Relaxed structures: FrRb2Au3

One point defect at a time was put into FrRb2Au3: Rb vacancy; Au vacancy (next to 6 Au and 8 Rb). The perfect cell has 24 atoms. Its lattice was held, and the atoms relaxed.

FrRb2Au3 (P4/mmm), relaxed in r2SCAN (our DFT code):
{"group": "P4/mmm", "cell": {"a": 4.185, "c": 12.488}, "sites": [["Au", "1d", 0.5, 0.5, 0.5], ["Au", "2h", 0.5, 0.5, 0.183], ["Fr", "1a", 0, 0, 0], ["Rb", "2g", 0, 0, 0.3395]]}

FrRb2Au3 (P4/mmm), relaxed in PBEsol (our DFT code):
{"group": "P4/mmm", "cell": {"a": 4.095, "c": 12.217}, "sites": [["Au", "1d", 0.5, 0.5, 0.5], ["Au", "2h", 0.5, 0.5, 0.1795], ["Fr", "1a", 0, 0, 0], ["Rb", "2g", 0, 0, 0.3384]]}

FrRb2Au3 (P4/mmm), relaxed in GAM (VASP):
{"group": "P4/mmm", "cell": {"a": 4.393, "c": 13.175}, "sites": [["Au", "1d", 0.5, 0.5, 0.5], ["Au", "2h", 0.5, 0.5, 0.1815], ["Fr", "1a", 0, 0, 0], ["Rb", "2g", 0, 0, 0.339]]}

FrRb2Au3 (P4/mmm), relaxed in r2SCAN+D4+SOC (our DFT code):
{"group": "P4/mmm", "cell": {"a": 4.149, "c": 12.342}, "sites": [["Au", "1d", 0.5, 0.5, 0.5], ["Au", "2h", 0.5, 0.5, 0.1823], ["Fr", "1a", 0, 0, 0], ["Rb", "2g", 0, 0, 0.3394]]}

A neutral Au vacancy (next to 6 Au and 8 Rb) in FrRb2Au3 (P4/mmm), 24-atom cell, relaxed in r2SCAN (our DFT code):
{"group": "I4/mmm", "cell": {"a": 8.371, "c": 24.976}, "sites": [["Au", "2a", 0, 0, 0], ["Au", "4c", 0, 0.5, 0], ["Au", "4e", 0, 0, 0.1619], ["Au", "4e", 0, 0, 0.3469], ["Au", "8g", 0, 0.5, 0.1585], ["Fr", "8f", 0.25, 0.25, 0.25], ["Rb", "16m", 0.2415, 0.2415, 0.0835]]}

A neutral Au vacancy (next to 6 Au and 8 Rb) in FrRb2Au3 (P4/mmm), 24-atom cell, relaxed in PBEsol (our DFT code):
{"group": "I4/mmm", "cell": {"a": 8.191, "c": 24.435}, "sites": [["Au", "2a", 0, 0, 0], ["Au", "4c", 0, 0.5, 0], ["Au", "4e", 0, 0, 0.1623], ["Au", "4e", 0, 0, 0.3435], ["Au", "8g", 0, 0.5, 0.1597], ["Fr", "8f", 0.25, 0.25, 0.25], ["Rb", "16m", 0.243, 0.243, 0.0836]]}

A neutral Au vacancy (next to 6 Au and 8 Rb) in FrRb2Au3 (P4/mmm), 24-atom cell, relaxed in GAM (VASP):
{"group": "I4/mmm", "cell": {"a": 8.787, "c": 26.35}, "sites": [["Au", "2a", 0, 0, 0], ["Au", "4c", 0, 0.5, 0], ["Au", "4e", 0, 0, 0.1629], ["Au", "4e", 0, 0, 0.3529], ["Au", "8g", 0, 0.5, 0.1588], ["Fr", "8f", 0.25, 0.25, 0.25], ["Rb", "16m", 0.2395, 0.2395, 0.084]]}

A neutral Au vacancy (next to 6 Au and 8 Rb) in FrRb2Au3 (P4/mmm), 24-atom cell, relaxed in r2SCAN+D4+SOC (our DFT code):
{"group": "I4/mmm", "cell": {"a": 8.297, "c": 24.684}, "sites": [["Au", "2a", 0, 0, 0], ["Au", "4c", 0, 0.5, 0], ["Au", "4e", 0, 0, 0.162], ["Au", "4e", 0, 0, 0.3457], ["Au", "8g", 0, 0.5, 0.1589], ["Fr", "8f", 0.25, 0.25, 0.25], ["Rb", "16m", 0.2427, 0.2427, 0.083]]}
